Relaxed structures: Fm-3m PbSe(100) on Pnma Sr3GeO(010)

5 cells of PbSe(100) on 2 of Sr3GeO(010), with [01-3] along [10-1]; the film is strained by +3.8% and +3.6% in the plane and −0.9% along its normal. The learned potential PET-MAD placed the film on the substrate, for up to three pairs of terminations. DFT then relaxed up to 6 Å on each side of the interface, with the rest of the substrate held and the rest of the film rigid, and the same atoms of each slab alone.

The interface (20 Ge, 20 O, 40 Pb, 40 Se and 60 Sr atoms), relaxed in r2SCAN+rVV10:
180
Lattice="7.1166 7.1282 0 -7.1166 7.1282 0 0 0 64" pbc="T T F"
O -3.478 3.915 7.608
O 3.639 3.915 7.608
Sr -1.606 5 7.806
Sr -5.075 5.384 7.849
Sr 2.041 5.384 7.849
Sr -1.606 12.128 7.806
Sr -3.649 9.92 9.636
Sr 3.467 9.92 9.636
Sr -0.098 0.613 9.911
Ge -3.261 6.902 9.922
Ge 3.856 6.902 9.922
Sr -0.098 7.742 9.911
Ge 0.242 3.669 9.962
Ge 0.242 10.797 9.962
Sr -5.11 5.509 12.044
Sr 2.006 5.509 12.044
Sr -1.58 5.107 12.058
Sr -1.58 12.235 12.058
O 0.027 0.052 12.38
O 0.027 7.18 12.38
O -3.538 10.638 12.451
O 3.579 10.637 12.451
Sr 1.606 1.997 12.742
Sr -1.987 8.707 12.737
Sr 5.129 8.707 12.737
Sr 1.606 9.125 12.742
Ge -0.117 3.537 14.936
Sr -3.513 3.969 14.936
Sr 3.603 3.969 14.936
Sr 0.045 6.723 14.936
Ge -3.675 7.155 14.936
Ge 3.441 7.155 14.936
Ge -0.117 10.665 14.936
Sr 0.045 13.851 14.936
Sr 1.608 1.954 17.158
Sr -1.95 8.738 17.158
Sr 5.166 8.738 17.158
Sr 1.608 9.082 17.158
O 0 0 17.453
O -3.558 3.564 17.453
O 3.558 3.564 17.453
O 0 7.128 17.453
Sr -1.608 5.174 17.747
Sr -5.166 5.518 17.747
Sr 1.95 5.518 17.747
Sr -1.608 12.302 17.747
Sr -0.045 0.405 19.97
Ge 0.117 3.591 19.97
Ge -3.441 7.101 19.97
Ge 3.675 7.101 19.97
Sr -0.045 7.533 19.97
Sr -3.603 10.287 19.97
Sr 3.513 10.287 19.97
Ge 0.117 10.719 19.97
Sr -1.608 5.174 22.192
Sr -5.166 5.518 22.192
Sr 1.95 5.518 22.192
Sr -1.608 12.302 22.192
O 0 0 22.487
O -3.558 3.564 22.487
O 3.558 3.564 22.487
O 0 7.128 22.487
Sr 1.608 1.954 22.782
Sr -1.95 8.738 22.782
Sr 5.166 8.738 22.782
Sr 1.608 9.082 22.782
Ge -0.117 3.537 25.004
Sr -3.513 3.969 25.004
Sr 3.603 3.969 25.004
Sr 0.045 6.723 25.004
Ge -3.675 7.155 25.004
Ge 3.441 7.155 25.004
Ge -0.117 10.665 25.004
Sr 0.045 13.851 25.004
Sr 1.671 1.936 27.183
Sr 1.657 8.986 27.213
Sr -1.869 8.798 27.286
O 3.539 3.585 27.51
Sr -5.256 5.427 27.521
O -7.109 7.134 27.514
Sr 5.233 8.839 27.457
O 3.521 10.686 27.492
O 0.032 7.121 27.58
Sr -1.756 12.419 27.8
Sr -1.632 5.227 27.878
Sr 1.887 5.467 27.972
Ge -3.546 7.077 29.547
Ge -0.024 10.754 29.732
Ge 0.071 3.45 29.926
Sr -6.705 7.329 29.989
Sr -3.598 10.061 30.121
Sr 3.071 10.586 30.066
Ge 3.7 7.123 30.225
Sr -0.002 7.702 30.359
Sr -1.609 12.159 32.077
Sr -1.794 2.2 32.3
Sr 1.602 4.894 32.321
O -3.481 3.841 32.361
Sr -2.969 6.15 32.379
O -3.458 10.762 32.416
Se -0.279 7.09 33.612
Pb 1.988 10.539 33.784
Pb -3.166 9.644 34.294
Pb 0.128 0.374 34.995
Se 1.17 3.247 34.969
Se -4.488 6.037 35.011
Se 4.215 9.006 35.138
Se -1.623 12.011 35.127
Pb -1.358 4.804 35.205
Pb 3.031 6.444 35.162
Se 0.063 0.584 37.951
Pb 1.451 3.301 38.039
Se -1.34 4.947 38.021
Pb -4.38 6.207 38.022
Se 2.852 6.351 38.012
Se -2.828 9.148 38.036
Pb 4.134 9.145 38.096
Se 1.417 10.549 38.078
Pb -1.417 11.825 38.08
Pb -0.094 7.836 38.18
Pb -0.021 0.578 41.105
Se 1.403 3.429 41.105
Pb -1.444 4.855 41.105
Se -4.29 6.281 41.105
Pb 2.826 6.281 41.105
Se -0.02 7.706 41.105
Pb -2.867 9.132 41.105
Se 4.249 9.132 41.105
Pb 1.403 10.558 41.105
Se -1.444 11.983 41.105
Se -0.021 0.578 44.149
Pb 1.403 3.429 44.149
Se -1.444 4.855 44.149
Pb -4.29 6.281 44.149
Se 2.826 6.281 44.149
Pb -0.02 7.706 44.149
Se -2.867 9.132 44.149
Pb 4.249 9.132 44.149
Se 1.403 10.558 44.149
Pb -1.444 11.983 44.149
Pb -0.021 0.578 47.193
Se 1.403 3.429 47.193
Pb -1.444 4.855 47.193
Se -4.29 6.281 47.193
Pb 2.826 6.281 47.193
Se -0.02 7.706 47.193
Pb -2.867 9.132 47.193
Se 4.249 9.132 47.193
Pb 1.403 10.558 47.193
Se -1.444 11.983 47.193
Se -0.021 0.578 50.236
Pb 1.403 3.429 50.236
Se -1.444 4.855 50.236
Pb -4.29 6.281 50.236
Se 2.826 6.281 50.236
Pb -0.02 7.706 50.236
Se -2.867 9.132 50.236
Pb 4.249 9.132 50.236
Se 1.403 10.558 50.236
Pb -1.444 11.983 50.236
Pb -0.018 0.575 53.459
Se 1.378 3.355 53.455
Pb -1.441 4.852 53.459
Se -4.315 6.206 53.455
Pb 2.829 6.277 53.459
Se -0.045 7.631 53.455
Pb -2.865 9.129 53.459
Se 4.225 9.057 53.455
Pb 1.405 10.554 53.459
Se -1.468 11.908 53.455
Se -0.09 0.424 56.324
Pb 1.461 3.542 56.295
Se -1.513 4.701 56.324
Se 2.757 6.127 56.324
Pb -4.232 6.394 56.295
Pb 0.038 7.819 56.295
Se -2.937 8.978 56.324
Pb 4.308 9.245 56.295
Se 1.333 10.403 56.324
Pb -1.385 12.096 56.295

The strained slab of Fm-3m PbSe(100) alone (40 Pb and 40 Se atoms), relaxed in r2SCAN+rVV10:
80
Lattice="7.1166 7.1282 0 -7.1166 7.1282 0 0 0 34.56" pbc="T T F"
Se 1.358 3.621 6.632
Se -4.335 6.472 6.632
Se -0.066 7.897 6.632
Se 4.204 9.323 6.632
Se -1.488 12.174 6.632
Pb 0.021 0.47 6.696
Pb -1.403 4.746 6.696
Pb 2.867 6.172 6.696
Pb -2.826 9.024 6.696
Pb 1.443 10.449 6.696
Pb 1.396 3.435 9.529
Pb -4.297 6.288 9.529
Pb -0.028 7.712 9.529
Pb 4.242 9.138 9.529
Pb -1.45 11.99 9.529
Se -0.04 0.703 9.555
Se -1.463 4.98 9.555
Se 2.806 6.406 9.555
Se -2.887 9.257 9.555
Se 1.384 10.684 9.555
Pb -0.031 0.614 12.717
Se 1.393 3.466 12.717
Pb -1.454 4.891 12.717
Se -4.301 6.317 12.717
Pb 2.816 6.317 12.717
Se -0.031 7.742 12.717
Pb -2.877 9.168 12.717
Se 4.239 9.168 12.717
Pb 1.393 10.594 12.717
Se -1.454 12.019 12.717
Se -0.031 0.614 15.76
Pb 1.393 3.466 15.76
Se -1.454 4.891 15.76
Pb -4.301 6.317 15.76
Se 2.816 6.317 15.76
Pb -0.031 7.742 15.76
Se -2.877 9.168 15.76
Pb 4.239 9.168 15.76
Se 1.393 10.594 15.76
Pb -1.454 12.019 15.76
Pb -0.031 0.614 18.804
Se 1.393 3.466 18.804
Pb -1.454 4.891 18.804
Se -4.301 6.317 18.804
Pb 2.816 6.317 18.804
Se -0.031 7.742 18.804
Pb -2.877 9.168 18.804
Se 4.239 9.168 18.804
Pb 1.393 10.594 18.804
Se -1.454 12.019 18.804
Se -0.031 0.614 21.847
Pb 1.393 3.466 21.847
Se -1.454 4.891 21.847
Pb -4.301 6.317 21.847
Se 2.816 6.317 21.847
Pb -0.031 7.742 21.847
Se -2.877 9.168 21.847
Pb 4.239 9.168 21.847
Se 1.393 10.594 21.847
Pb -1.454 12.019 21.847
Pb -0.028 0.611 25.07
Se 1.368 3.391 25.066
Pb -1.452 4.888 25.07
Se -4.325 6.242 25.066
Pb 2.818 6.313 25.07
Se -0.055 7.668 25.066
Se 4.215 9.093 25.066
Pb -2.875 9.165 25.07
Pb 1.395 10.59 25.07
Se -1.478 11.945 25.066
Se -0.1 0.46 27.935
Pb 1.451 3.578 27.907
Se -1.524 4.737 27.935
Se 2.747 6.163 27.935
Pb -4.242 6.43 27.907
Pb 0.028 7.855 27.907
Se -2.947 9.014 27.935
Pb 4.298 9.281 27.907
Se 1.323 10.44 27.935
Pb -1.395 12.132 27.907
